Relaxed point defects in HfSrCu2O4 (P2/c)

Each is one defect in a periodic cell, named by the atoms that it adds and removes. Nearby atoms may have rearranged, and its site needn't be the most stable one. Unless it was free, the lattice is the bulk crystal's, which may come from another functional.

Cu in place of one Hf atom (Cu17Hf7O32Sr8, charge -3), loosely relaxed in r2SCAN:
64
Lattice="4.1322 -7.2274 5.5737 4.1322 7.2274 5.5737 -3.9297 0 11.1819" pbc="T T T"
O -0.137 0.633 3.874
Cu 1.557 -2.294 4.209
Cu 1.565 0.63 4.422
O 3.331 -2.341 4.533
O 3.335 0.703 4.889
O -1.146 -0.729 6.35
Cu 0.605 2.254 6.94
Cu 3.621 -6.085 7.021
Sr 3.635 -2.744 6.97
Cu 0.58 -0.62 6.975
Hf 3.64 0.877 6.97
Sr 3.641 4.68 6.961
O 2.368 2.404 7.306
O 2.251 -4.63 7.416
O 2.283 -0.658 7.676
O -2.064 0.666 9.047
O 3.954 0.699 9.049
O 3.954 -2.337 9.406
O 3.93 4.819 9.409
Cu 5.725 0.618 9.506
Sr 2.724 -4.559 9.717
Cu -0.381 -2.313 9.736
Cu 5.733 -2.302 9.718
Sr 2.651 2.743 9.737
Hf 2.66 6.396 9.746
Hf 2.643 -0.864 9.76
Cu -0.385 0.604 9.773
O 7.429 0.614 10.039
O 1.378 -2.368 10.159
O 1.361 4.803 10.183
O 1.312 0.682 10.473
O -2.93 -0.799 11.72
O 3.003 -0.705 11.843
O 2.928 2.33 12.14
O 2.964 -4.873 12.202
Cu -1.289 -0.681 12.453
Sr 1.656 4.46 12.548
Hf 1.677 -6.411 12.56
Sr 1.677 -2.782 12.567
Cu 4.659 -0.667 12.65
Hf 1.671 0.84 12.559
Cu -1.366 2.364 12.572
Cu 4.678 2.408 12.587
O 0.395 -4.871 12.928
O 0.396 2.318 12.984
O 0.356 -0.711 13.277
O 6.307 -0.767 13.379
O 2.044 0.674 14.645
O 2.004 4.793 14.894
O 1.977 -2.378 14.974
Cu 3.741 0.607 15.344
Sr 0.634 -4.575 15.424
Cu 3.742 -2.298 15.364
Hf 0.712 -0.869 15.36
Sr 0.731 2.744 15.383
Hf 0.702 6.38 15.364
O -0.57 4.806 15.697
O 5.422 0.674 16.07
O 1.065 -0.663 17.444
O 1.059 -4.669 17.74
O 0.991 2.396 17.816
Cu 2.769 -0.616 18.139
Cu 2.753 2.256 18.19
O 4.497 -0.725 18.755

Cu in place of one Hf atom (Cu17Hf7O32Sr8, charge -2, atomic moments summing to 1 μB), loosely relaxed in r2SCAN:
64
Lattice="4.1322 -7.2274 5.5737 4.1322 7.2274 5.5737 -3.9297 0 11.1819" pbc="T T T"
O -0.125 0.661 3.902
Cu 1.554 -2.276 4.187
Cu 1.584 0.638 4.416
O 3.324 -2.351 4.542
O 3.346 0.71 4.888
O -1.144 -0.722 6.336
Cu 3.636 -6.324 6.982
Sr 3.627 -2.79 6.965
Cu 0.581 -0.617 6.983
Hf 3.638 0.868 6.971
Cu 0.597 2.254 6.956
Sr 3.626 4.633 6.96
O 2.361 2.392 7.326
O 2.356 -4.847 7.361
O 2.289 -0.685 7.676
O -2.066 0.678 9.053
O 3.947 0.704 9.05
O 3.962 -2.346 9.389
O 3.924 4.84 9.392
Cu 5.712 0.634 9.513
Sr 2.713 -4.543 9.721
Cu 5.738 -2.28 9.722
Cu -0.382 -2.27 9.751
Hf 2.662 -0.859 9.768
Cu -0.381 0.607 9.772
Sr 2.655 2.746 9.765
Hf 2.676 6.421 9.755
O 7.42 0.655 10.028
O 1.381 -2.362 10.146
O 1.364 4.839 10.143
O 1.316 0.677 10.479
O -3.083 -0.63 11.811
O 3.05 -0.691 11.858
O 2.959 -4.866 12.194
O 2.966 2.335 12.191
Cu -1.392 -0.583 12.518
Sr 1.646 4.476 12.546
Hf 1.674 -6.396 12.56
Sr 1.675 -2.759 12.562
Cu 4.755 -0.554 12.601
Hf 1.672 0.841 12.56
Cu -1.422 2.213 12.6
Cu 4.749 2.225 12.558
O 0.393 -4.863 12.934
O 0.366 2.322 12.946
O 0.31 -0.696 13.264
O 6.452 -0.598 13.301
O 2.041 0.667 14.64
O 1.998 4.838 14.935
O 1.974 -2.368 14.977
Cu 3.742 -2.27 15.341
Cu 3.74 0.609 15.34
Sr 0.654 -4.549 15.412
Hf 0.693 -0.864 15.353
Sr 0.738 2.747 15.365
Hf 0.687 6.412 15.366
O -0.563 4.83 15.708
O 5.423 0.683 16.065
O 1.054 -0.692 17.447
O 0.973 -4.858 17.782
O 0.988 2.391 17.806
Cu 2.76 -0.612 18.143
Cu 2.751 2.257 18.184
O 4.488 -0.711 18.777

Hf in place of one O atom (Cu16Hf9O31Sr8, charge +2), loosely relaxed in r2SCAN:
64
Lattice="4.1322 -7.2274 5.5737 4.1322 7.2274 5.5737 -3.9297 0 11.1819" pbc="T T T"
O -0.029 0.747 3.467
Cu 1.787 -2.274 3.932
Cu 1.683 0.595 4.106
O 3.146 4.943 4.559
O 3.361 0.535 4.867
O -0.983 -0.54 6.245
O 4.915 2.302 6.638
Sr 3.602 -2.82 6.709
Hf 3.703 -6.359 6.911
Hf 3.741 0.692 6.993
Sr 3.443 4.452 6.966
Cu 0.617 2.255 7.066
O 2.412 -4.855 7.347
Cu 0.608 -0.691 7.302
O 2.387 2.128 7.374
O 2.53 -0.91 7.685
O -2.082 0.619 9.018
Cu -0.331 -1.812 9.148
O 3.98 0.509 9.142
O 4.121 4.911 9.329
Cu -0.278 0.561 9.55
Sr 2.608 -4.582 9.748
Hf 2.339 -0.788 9.747
Sr 2.938 2.724 9.784
Hf 2.826 6.396 9.776
Cu 5.682 0.481 9.852
O 1.532 4.86 10.135
O 7.431 0.689 10.432
Cu 5.293 -2.295 10.529
O 1.366 0.81 10.485
O 1.806 -2.507 10.884
Sr -0.54 -2.69 11.848
O -3.078 -0.733 11.89
O 3.044 -0.555 11.958
O 3.021 2.395 12.207
O 2.953 -4.674 12.346
Hf 3.07 -2.585 12.379
Cu 4.863 -0.474 12.452
Cu -1.338 2.371 12.515
Hf 1.666 -6.43 12.551
Hf 1.662 0.973 12.585
Cu 4.774 2.294 12.6
Sr 1.839 4.514 12.59
O 0.339 -4.915 12.806
Cu -1.564 -0.201 12.862
O 0.41 2.502 12.942
O 0.254 -0.545 13.211
O 6.504 -0.616 13.281
O 2.292 -2.266 14.31
O 2.074 0.758 14.634
Cu 3.964 -2.204 15.112
Sr 1.043 -4.477 15.166
Hf 0.823 -0.833 15.207
O 1.998 4.784 15.237
Cu 3.78 0.664 15.344
O -0.354 -2.457 15.446
Sr 0.458 2.758 15.373
Hf 0.628 6.31 15.38
O 5.49 0.666 16.025
O 1.18 -0.837 17.296
O 1.055 -4.846 17.641
Cu 2.869 -0.748 17.994
Cu 2.704 1.867 18.2
O 4.525 -0.751 18.802

Hf in place of one O atom (Cu16Hf9O31Sr8, charge +4), loosely relaxed in r2SCAN:
64
Lattice="4.1322 -7.2274 5.5737 4.1322 7.2274 5.5737 -3.9297 0 11.1819" pbc="T T T"
O 1.054 -0.629 1.557
Hf 1.967 -0.809 3.44
Cu 0.625 1.238 4.438
O 3.075 -2.229 4.503
O 3.234 4.944 4.638
O 3.091 0.448 4.758
Cu 1.27 -2.787 5.356
O -1.081 -0.668 6.288
Cu 0.583 2.341 6.709
Hf 3.731 -6.341 6.918
Cu 0.645 -0.753 6.914
Hf 3.568 0.792 6.899
Sr 3.743 4.471 6.986
Sr 4.018 -2.778 7.106
O 2.467 -4.769 7.237
O 2.323 2.357 7.19
O 2.317 -0.787 7.66
O -2.165 0.698 9.039
O 3.984 0.668 9.004
O 4.37 5.261 9.432
O 3.814 -2.477 9.527
Sr 2.09 -4.363 9.644
Sr 2.494 2.644 9.628
Hf 2.653 -0.869 9.762
Cu 5.65 0.532 9.846
Cu -0.475 0.663 9.81
Hf 2.619 6.4 9.809
Cu 5.567 -2.283 9.982
Cu -0.583 -2.117 9.981
O 1.477 4.827 10.104
O 1.196 -2.181 10.242
O 7.439 0.549 10.53
O 1.26 0.69 10.475
O 3.068 -0.655 11.865
Cu -1.112 -0.424 11.863
O 2.936 -4.813 12.014
O 3.089 2.32 12.037
Cu -1.236 2.24 12.287
Cu 4.885 2.372 12.253
Hf 1.733 -6.325 12.524
Hf 1.793 0.914 12.508
Sr 1.719 -2.72 12.597
Cu 4.801 -0.551 12.55
Sr 1.91 4.447 12.587
O 0.355 -4.891 12.806
O 0.488 2.395 12.82
O 6.51 -0.54 13.343
O -0.044 -0.769 13.535
O 2.022 0.641 14.593
O 1.837 4.838 15.047
O 1.979 -2.496 15.064
Hf 0.562 6.35 15.08
Sr 0.392 -4.479 15.246
Sr 0.317 2.701 15.252
Cu 3.778 -2.32 15.41
Hf 0.901 -0.871 15.42
Cu 3.688 0.521 15.398
O 5.42 0.63 16.028
O 1.068 -0.675 17.442
O 1.113 -4.93 17.582
O 0.944 2.26 17.617
Cu 2.727 2.204 17.943
Cu 2.824 -0.611 17.965
O 4.497 -0.771 18.69

Hf in place of one O atom (Cu16Hf9O31Sr8, charge +6), loosely relaxed in r2SCAN:
64
Lattice="4.1322 -7.2274 5.5737 4.1322 7.2274 5.5737 -3.9297 0 11.1819" pbc="T T T"
O 0.707 1.501 2.365
Hf 1.858 -0.21 2.634
O 0.308 -1.318 3.511
Cu 1.7 -2.357 4.169
O 2.934 0.476 4.206
Cu 2.019 1.391 5.505
O -1.117 -0.681 6.233
Hf 3.314 -6.438 6.745
O 4.826 2.459 6.731
Sr 3.401 4.484 6.949
Sr 3.222 -2.582 6.96
Cu 0.546 -0.48 7.067
Cu 0.408 2.263 7.068
O 2.311 -4.838 7.249
O 2.238 2.241 7.244
Hf 3.843 0.83 7.334
O 2.256 -0.513 7.818
O -2.075 0.602 8.947
O 4.027 -2.287 9.284
O 4.012 0.753 9.309
Cu -0.306 -2.362 9.642
Cu 5.793 -2.317 9.613
Cu -0.386 0.485 9.61
Sr 2.922 -4.47 9.728
Cu 5.802 0.763 9.715
Sr 2.326 2.542 9.752
Hf 2.529 6.403 9.846
Hf 2.687 -0.921 9.891
O 1.455 -2.5 10.013
O 1.503 4.789 9.996
O 7.54 0.786 10.332
O 1.198 0.553 10.513
Cu -1.078 -1.005 11.466
O -3.026 -0.656 11.913
O 2.891 -0.747 11.957
O 2.818 -4.841 12.173
O 2.849 2.288 12.153
Hf 1.547 -6.37 12.514
Sr 1.423 -2.805 12.481
Cu 4.645 2.217 12.466
Sr 1.604 4.446 12.532
Hf 1.556 0.845 12.572
Cu 4.562 -0.586 12.748
O 0.242 2.373 12.938
O 0.286 -4.932 13.072
Cu -1.55 2.3 13.139
O -0.103 -0.739 13.223
O 6.368 -0.558 13.309
O 1.952 0.584 14.606
O 2.059 -2.311 14.849
O 2.049 4.877 14.938
Cu 3.855 -2.203 15.094
Cu 3.738 0.545 15.179
Hf 0.685 6.337 15.235
Sr 1.048 -4.505 15.377
Hf 0.72 -0.941 15.355
Sr 0.891 2.717 15.435
O -0.482 -2.574 15.727
O -0.539 4.828 15.736
O 5.445 0.715 15.927
O 0.902 -0.588 17.392
Cu 2.631 -0.599 18.156
Cu 2.638 2.252 18.38
O 4.368 -0.735 18.79

Hf in place of one O atom (Cu16Hf9O31Sr8, charge -2), loosely relaxed in r2SCAN:
64
Lattice="4.1322 -7.2274 5.5737 4.1322 7.2274 5.5737 -3.9297 0 11.1819" pbc="T T T"
O 0.635 -1.018 1.107
Hf 1.625 -1.193 2.938
Cu 1.288 0.875 4.224
Cu 1.731 -3.659 4.414
O 3.364 0.716 4.872
Cu 0.705 -0.308 6.249
O -1.331 -0.796 6.397
O 4.687 2.484 6.727
Hf 3.738 -6.245 6.921
Sr 3.438 -2.721 6.864
Sr 2.943 4.552 6.886
Hf 3.51 0.829 6.959
Cu 0.419 2.171 7.003
O 2.164 2.282 7.434
O 2.415 -4.889 7.569
O 2.164 -0.675 7.663
O 4.053 0.592 8.982
O -2.077 0.709 9.007
O 4.13 5.027 9.106
O 3.977 -2.329 9.266
Cu 5.766 -2.287 9.565
Hf 2.674 -0.814 9.714
Cu -0.374 0.598 9.799
Cu 5.771 1.224 9.846
Sr 2.921 2.704 9.766
Sr 2.753 -4.393 9.867
Hf 2.7 6.384 9.924
Cu -0.432 -2.065 9.972
O 1.501 4.787 10.032
O 1.411 -2.366 10.125
O 1.403 0.779 10.417
O 7.627 0.601 10.537
Cu -0.996 -0.556 11.823
O 3.054 -0.655 11.861
Cu 4.932 2.379 12.062
O 2.967 2.418 12.216
O 2.779 -4.832 12.296
Sr 1.482 -2.68 12.548
Hf 1.644 0.945 12.523
Sr 1.417 4.437 12.543
Hf 1.525 -6.417 12.59
Cu 4.683 -0.392 12.734
O 0.197 -4.91 12.943
O 0.235 2.272 12.993
Cu -1.691 1.576 13.216
O 0.363 -0.612 13.34
O 6.413 -0.424 13.475
O 2.118 0.749 14.661
O 2 4.742 14.861
O 2.023 -2.331 15.016
Cu 3.835 -2.247 15.246
Sr 0.801 -4.516 15.317
O -0.832 -2.064 15.292
Cu 3.848 0.616 15.26
Hf 0.816 -0.722 15.367
Sr 0.693 2.759 15.429
Hf 0.948 6.319 15.532
O -0.558 4.909 15.716
O 5.525 0.731 16.01
O 1.018 -0.73 17.479
O 0.966 -4.691 17.661
Cu 2.669 -0.691 18.315
Cu 2.494 2.423 18.496
O 4.388 -0.689 18.985

Hf in place of one O atom (Cu16Hf9O31Sr8, charge +3, atomic moments summing to 0.7 μB), loosely relaxed in r2SCAN:
64
Lattice="4.1322 -7.2274 5.5737 4.1322 7.2274 5.5737 -3.9297 0 11.1819" pbc="T T T"
O -0.026 0.74 3.471
Cu 1.794 -2.275 3.954
Cu 1.687 0.595 4.107
O 3.164 4.942 4.559
O 3.365 0.543 4.871
O -0.982 -0.58 6.277
O 4.91 2.303 6.644
Sr 3.609 -2.826 6.74
Hf 3.704 -6.359 6.92
Hf 3.748 0.706 6.977
Sr 3.433 4.447 6.97
Cu 0.616 2.259 7.067
Cu 0.652 -0.725 7.181
O 2.396 -4.868 7.343
O 2.379 2.113 7.385
O 2.456 -0.905 7.721
O -2.038 0.626 9.014
Cu -0.41 -1.736 9.064
O 4.006 0.495 9.134
O 4.129 4.908 9.335
Cu -0.283 0.631 9.617
Sr 2.623 -4.589 9.74
Hf 2.46 -0.775 9.79
Cu 5.713 0.49 9.835
Sr 2.957 2.737 9.783
Hf 2.834 6.388 9.77
O 1.531 4.855 10.109
O 7.454 0.704 10.423
Cu 5.285 -2.254 10.469
O 1.372 0.764 10.481
O 1.784 -2.489 10.857
Sr -0.544 -2.687 11.823
O -3.078 -0.74 11.89
O 3.065 -0.553 11.955
O 3.002 2.402 12.208
O 2.959 -4.671 12.323
Hf 3.046 -2.594 12.374
Cu 4.87 -0.486 12.475
Cu -1.356 2.349 12.535
Hf 1.656 -6.42 12.55
Hf 1.669 0.96 12.611
Cu 4.759 2.292 12.593
Sr 1.732 4.498 12.55
O 0.341 -4.906 12.806
Cu -1.564 -0.217 12.869
O 0.394 2.464 12.951
O 0.254 -0.559 13.217
O 6.511 -0.627 13.286
O 2.287 -2.273 14.29
O 2.083 0.743 14.643
Cu 3.961 -2.209 15.088
Sr 1.015 -4.481 15.178
Hf 0.815 -0.842 15.213
O 2.035 4.808 15.212
Cu 3.786 0.646 15.36
Sr 0.489 2.757 15.377
Hf 0.623 6.322 15.388
O -0.351 -2.458 15.479
O 5.505 0.652 16.038
O 1.163 -0.832 17.318
O 1.044 -4.844 17.655
Cu 2.848 -0.725 18.027
Cu 2.705 1.877 18.205
O 4.514 -0.72 18.818

Hf in place of one O atom (Cu16Hf9O31Sr8, charge +1, atomic moments summing to 0.6 μB), loosely relaxed in r2SCAN:
64
Lattice="4.1322 -7.2274 5.5737 4.1322 7.2274 5.5737 -3.9297 0 11.1819" pbc="T T T"
O -0.022 0.773 3.469
Cu 1.785 -2.282 3.973
Cu 1.687 0.61 4.104
O 3.149 4.943 4.533
O 3.365 0.55 4.861
O -0.966 -0.53 6.24
O 4.893 2.341 6.627
Sr 3.786 -2.801 6.839
Hf 3.693 -6.351 6.912
Sr 3.274 4.457 6.934
Hf 3.737 0.712 7.002
Cu 0.582 2.256 7.103
O 2.449 -4.804 7.323
Cu 0.622 -0.697 7.33
O 2.361 2.113 7.37
O 2.562 -0.912 7.667
O -2.076 0.624 9.021
Cu -0.299 -1.84 9.149
O 3.982 0.569 9.122
O 4.122 4.91 9.292
Cu -0.266 0.544 9.55
Sr 2.584 -4.549 9.742
Hf 2.392 -0.852 9.741
Cu 5.683 0.501 9.829
Sr 2.908 2.727 9.766
Hf 2.844 6.405 9.775
O 1.56 4.876 10.168
Cu 5.154 -2.22 10.288
O 7.432 0.693 10.425
O 1.385 0.775 10.48
O 1.718 -2.504 10.878
Sr -0.571 -2.699 11.847
O -3.095 -0.743 11.898
O 3.026 -0.582 11.966
O 3.046 2.378 12.187
O 2.917 -4.686 12.341
Hf 3.003 -2.606 12.444
Hf 1.677 -6.434 12.55
Cu 4.86 -0.591 12.453
Cu -1.293 2.357 12.5
Hf 1.683 0.954 12.563
Cu 4.81 2.334 12.562
Sr 1.899 4.517 12.602
O 0.312 -4.943 12.818
Cu -1.578 -0.215 12.869
O 0.452 2.51 12.933
O 0.24 -0.544 13.222
O 6.512 -0.573 13.297
O 2.265 -2.293 14.35
O 2.079 0.74 14.625
Cu 3.998 -2.21 15.087
Sr 0.966 -4.502 15.18
Hf 0.804 -0.83 15.22
Cu 3.785 0.656 15.33
O 2.015 4.78 15.251
Sr 0.468 2.764 15.367
Hf 0.633 6.299 15.391
O -0.36 -2.45 15.536
O 5.49 0.668 16.025
O 1.216 -0.787 17.297
O 1.101 -4.887 17.633
Cu 2.892 -0.731 18.027
Cu 2.673 1.876 18.217
O 4.555 -0.77 18.812

Hf in place of one O atom (Cu16Hf9O31Sr8, charge +5, atomic moments summing to 0.6 μB), loosely relaxed in r2SCAN:
64
Lattice="4.1322 -7.2274 5.5737 4.1322 7.2274 5.5737 -3.9297 0 11.1819" pbc="T T T"
O 1.017 -0.581 1.585
Hf 1.981 -0.877 3.407
O 3.084 -2.246 4.485
O 3.24 4.951 4.636
O 2.967 0.484 4.726
Cu 1.077 1.074 4.938
Cu 1.266 -2.821 5.325
O -1.076 -0.662 6.261
Hf 3.669 -6.355 6.795
Cu 0.549 2.412 6.84
Cu 0.653 -0.739 6.881
Hf 3.586 0.812 6.968
Sr 3.704 4.48 6.979
Sr 4.024 -2.77 7.085
O 2.306 2.363 7.226
O 2.482 -4.776 7.253
O 2.314 -0.781 7.654
O -2.169 0.676 9.015
O 3.975 0.682 9.012
O 4.35 5.276 9.428
O 3.832 -2.457 9.504
Sr 2.216 -4.368 9.676
Sr 2.493 2.64 9.661
Hf 2.635 -0.879 9.762
Cu 5.648 0.538 9.816
Cu -0.482 0.65 9.798
Hf 2.566 6.362 9.815
Cu 5.577 -2.279 9.969
Cu -0.579 -2.133 9.96
O 1.449 4.81 10.106
O 1.203 -2.218 10.207
O 7.438 0.567 10.439
O 1.249 0.675 10.476
Cu -1.15 -0.417 11.849
O 3.06 -0.666 11.862
O 2.923 -4.786 12.079
O 3.102 2.309 12.051
Cu -1.244 2.23 12.277
Cu 4.894 2.36 12.277
Hf 1.716 -6.321 12.508
Hf 1.795 0.911 12.504
Sr 1.649 -2.709 12.571
Cu 4.791 -0.544 12.563
Sr 1.926 4.433 12.578
O 0.334 -4.902 12.802
O 0.483 2.389 12.803
O 6.512 -0.505 13.355
O -0.059 -0.784 13.526
O 2.003 0.651 14.594
O 1.972 -2.469 15.045
O 1.841 4.837 15.017
Hf 0.558 6.335 15.027
Sr 0.453 -4.481 15.23
Sr 0.347 2.718 15.241
Cu 3.762 -2.3 15.406
Hf 0.903 -0.871 15.404
Cu 3.682 0.543 15.387
O 5.43 0.649 16.003
O 1.032 -0.635 17.414
O 1.101 -4.957 17.592
O 0.924 2.284 17.62
Cu 2.809 -0.574 17.915
Cu 2.709 2.214 17.945
O 4.485 -0.777 18.641

Hf in place of one O atom (Cu16Hf9O31Sr8, charge -3, atomic moments summing to 0.6 μB), loosely relaxed in r2SCAN:
64
Lattice="4.1322 -7.2274 5.5737 4.1322 7.2274 5.5737 -3.9297 0 11.1819" pbc="T T T"
O 0.611 -1.06 1.069
Hf 1.646 -1.377 2.865
Cu 1.226 0.766 4.123
O 3.105 -2.059 4.208
Cu 1.815 -3.732 4.368
O 3.373 0.744 4.865
Cu 0.691 -0.222 6.254
O -1.354 -0.793 6.391
O 4.657 2.487 6.719
Hf 3.769 -6.252 6.947
Sr 3.399 -2.714 6.859
Hf 3.462 0.853 6.942
Sr 2.908 4.549 6.865
Cu 0.382 2.197 7.07
O 2.138 2.301 7.489
O 2.437 -4.903 7.602
O 2.132 -0.665 7.671
O 4.051 0.595 8.965
O -2.077 0.692 8.979
O 4.093 5.005 9.088
O 3.991 -2.3 9.257
Cu 5.782 -2.25 9.539
Hf 2.669 -0.801 9.704
Cu -0.366 0.592 9.8
Cu 5.785 1.154 9.844
Sr 2.966 2.723 9.774
Sr 2.827 -4.393 9.892
Hf 2.722 6.398 9.918
Cu -0.416 -2.045 9.976
O 1.5 4.799 10.035
O 1.434 -2.372 10.123
O 1.43 0.804 10.41
O 7.658 0.601 10.547
Cu -0.983 -0.529 11.821
O 3.044 -0.66 11.864
Cu 4.973 2.367 12.024
O 2.988 2.405 12.231
O 2.742 -4.812 12.323
Sr 1.426 -2.686 12.547
Hf 1.648 0.944 12.521
Sr 1.416 4.445 12.541
Hf 1.488 -6.414 12.577
Cu 4.681 -0.389 12.719
O 0.17 -4.912 12.954
O 0.249 2.28 12.995
Cu -1.678 1.569 13.183
O 0.349 -0.619 13.357
O 6.404 -0.428 13.464
O 2.122 0.74 14.66
O 2.019 4.746 14.851
O 2.022 -2.324 15.015
Cu 3.835 -2.249 15.244
Cu 3.856 0.619 15.249
Sr 0.864 -4.534 15.322
Hf 0.79 -0.721 15.384
Sr 0.726 2.761 15.44
Hf 0.975 6.318 15.555
O -0.546 4.9 15.696
O 5.533 0.752 15.996
O 0.998 -0.728 17.492
O 0.956 -4.667 17.664
Cu 2.652 -0.713 18.323
Cu 2.449 2.584 18.636
O 4.374 -0.693 18.971

Hf in place of one Sr atom (Cu16Hf9O32Sr7, charge +2), loosely relaxed in r2SCAN:
64
Lattice="4.1322 -7.2274 5.5737 4.1322 7.2274 5.5737 -3.9297 0 11.1819" pbc="T T T"
O -0.105 0.763 3.446
Cu 1.587 0.605 4.188
Cu 1.551 -2.279 4.395
O 3.309 4.905 4.57
O 3.309 -2.432 4.932
O 3.305 0.603 4.906
O -1.098 -0.697 6.251
O 4.849 -4.432 6.686
Cu 0.648 -0.775 6.855
Hf 3.643 -6.255 6.969
Hf 3.638 -2.691 6.967
Hf 3.642 0.808 6.97
Cu 0.591 2.208 6.992
Sr 3.635 4.512 6.968
O 2.429 -4.426 7.251
O 2.358 2.274 7.367
O 2.375 -0.986 7.526
O 3.97 -2.435 9.003
O 3.978 0.6 9.034
O -2.087 0.681 9.078
O 3.971 4.905 9.365
Cu 5.73 -2.279 9.54
Cu -0.366 0.597 9.736
Sr 2.641 -4.505 9.778
Cu -0.381 -2.278 9.768
Hf 2.649 -0.889 9.754
Cu 5.694 0.602 9.752
Sr 2.682 2.727 9.777
Hf 2.664 6.404 9.757
O 1.401 -2.395 10.124
O 1.381 4.89 10.081
O 1.342 0.623 10.44
O 7.385 0.764 10.494
O 3.047 -0.753 11.79
O -3.086 -0.489 11.906
O 2.965 -4.885 12.185
O 2.989 2.292 12.229
Cu 4.742 -0.55 12.486
Cu 4.773 2.494 12.515
Hf 1.678 -6.388 12.562
Sr 1.671 -2.772 12.558
Cu -1.394 -0.55 12.629
Hf 1.674 0.817 12.562
Cu -1.424 2.493 12.605
Sr 1.672 4.487 12.556
O 0.388 -4.885 12.934
O 0.362 2.295 12.891
O 6.433 -0.486 13.211
O 0.301 -0.749 13.327
O 2.013 0.62 14.682
O 1.945 -2.398 14.989
O 1.966 4.888 15.03
Sr 0.709 -4.506 15.341
Cu 3.728 -2.276 15.339
Sr 0.675 2.725 15.343
Hf 0.702 -0.889 15.364
Cu 3.72 0.596 15.388
Hf 0.685 6.404 15.358
O 5.44 0.684 16.046
O 0.975 -0.989 17.591
O 0.993 2.276 17.756
Cu 2.759 2.207 18.132
Cu 2.701 -0.778 18.264
O 4.447 -0.695 18.865

Hf in place of one Cu atom (Cu15Hf9O32Sr8, charge +3), loosely relaxed in r2SCAN:
64
Lattice="4.1322 -7.2274 5.5737 4.1322 7.2274 5.5737 -3.9297 0 11.1819" pbc="T T T"
O -0.103 0.728 3.451
Cu 1.604 -2.263 4.076
Cu 1.576 0.72 4.158
O 3.355 4.932 4.549
O 3.332 -2.329 4.58
O 3.259 0.765 4.854
O -1.14 -0.679 6.314
Hf 3.461 -6.347 6.963
Sr 3.797 -2.681 7.004
Cu 0.587 -0.617 6.977
Hf 3.669 0.911 6.993
Cu 0.609 2.259 6.988
Sr 3.515 4.514 6.958
O 2.38 -4.74 7.287
O 2.361 2.375 7.373
O 2.311 -0.664 7.646
O 4.023 0.713 9.054
O -2.076 0.76 9.103
O 3.936 -2.315 9.422
O 3.962 4.929 9.358
Hf 2.631 -0.819 9.72
Sr 2.615 -4.437 9.763
Cu 5.707 -2.205 9.787
Cu 5.712 0.609 9.788
Cu -0.399 0.728 9.816
Sr 2.732 2.79 9.786
Hf 2.674 6.4 9.814
Cu -0.424 -2.276 9.923
O 1.38 4.898 10.108
O 1.354 -2.303 10.19
O 1.293 0.74 10.496
O 7.432 0.688 10.494
O 3.032 -0.618 11.836
O -2.8 -0.58 11.908
O 2.989 -4.875 12.169
O 2.903 2.484 12.272
Cu -1.307 -1.945 12.397
Hf 1.658 -6.32 12.547
Sr 1.479 4.543 12.525
Sr 1.853 -2.724 12.585
Cu 4.716 -0.528 12.559
Hf -1.406 0.878 12.636
Hf 1.81 0.872 12.563
Cu 4.708 2.355 12.571
O 0.123 2.121 12.848
O 0.401 -4.763 12.942
O 0.056 -0.594 13.22
O 6.406 -0.628 13.271
O 2.016 0.677 14.608
O 1.966 -2.299 14.987
O 1.992 4.903 14.95
Cu 3.746 -2.202 15.311
Cu 3.746 0.609 15.3
Hf 0.725 6.415 15.347
Sr 0.663 -4.444 15.369
Hf 0.662 -0.82 15.365
Sr 0.75 2.783 15.354
O 5.43 0.72 16.053
O 1.071 -0.604 17.401
O 1.011 2.453 17.77
O 1.219 -5.099 17.887
Cu 2.753 -0.56 18.145
Cu 2.775 2.636 18.131
O 4.437 -0.597 18.885

Hf in place of one Cu atom (Cu15Hf9O32Sr8, charge +2, atomic moments summing to 0.7 μB), loosely relaxed in r2SCAN:
64
Lattice="4.1322 -7.2274 5.5737 4.1322 7.2274 5.5737 -3.9297 0 11.1819" pbc="T T T"
O -0.175 0.737 3.484
Cu 1.609 -2.244 4.058
Cu 1.552 0.69 4.151
O 3.335 -2.342 4.578
O 3.357 4.948 4.558
O 3.249 0.741 4.898
O -1.144 -0.682 6.315
Hf 3.486 -6.348 6.981
Sr 3.813 -2.69 7.006
Cu 0.588 -0.615 6.976
Hf 3.665 0.905 6.98
Cu 0.607 2.266 6.989
Sr 3.529 4.518 6.962
O 2.386 -4.739 7.289
O 2.364 2.379 7.374
O 2.318 -0.675 7.643
O -2.07 0.738 9.067
O 4.03 0.71 9.05
O 3.941 -2.316 9.424
O 3.96 4.926 9.361
Hf 2.627 -0.815 9.715
Sr 2.625 -4.442 9.77
Cu 5.709 -2.201 9.795
Cu 5.715 0.613 9.791
Cu -0.376 0.699 9.819
Sr 2.718 2.788 9.778
Hf 2.677 6.41 9.817
Cu -0.434 -2.261 9.937
O 1.372 4.902 10.11
O 1.352 -2.305 10.184
O 1.357 0.747 10.473
O 7.432 0.694 10.497
O 3.033 -0.638 11.844
O -2.84 -0.574 11.929
O 2.981 -4.865 12.174
O 2.919 2.488 12.262
Cu -1.326 -1.932 12.437
Sr 1.48 4.537 12.525
Hf 1.66 -6.326 12.557
Sr 1.828 -2.717 12.582
Cu 4.72 -0.559 12.555
Hf -1.379 0.917 12.58
Hf 1.814 0.874 12.554
Cu 4.719 2.355 12.563
O 0.174 2.154 12.85
O 0.398 -4.767 12.953
O 0.089 -0.58 13.198
O 6.411 -0.644 13.26
O 2.013 0.688 14.611
O 1.958 -2.28 14.981
O 1.98 4.886 14.955
Cu 3.738 -2.199 15.312
Hf 0.631 -0.804 15.35
Cu 3.735 0.614 15.312
Sr 0.68 2.767 15.337
Sr 0.708 -4.456 15.385
Hf 0.745 6.427 15.361
O 5.419 0.72 16.059
O 1.077 -0.619 17.396
O 1.01 2.447 17.757
O 1.2 -5.075 17.875
Cu 2.756 -0.588 18.141
Cu 2.772 2.655 18.13
O 4.433 -0.611 18.889
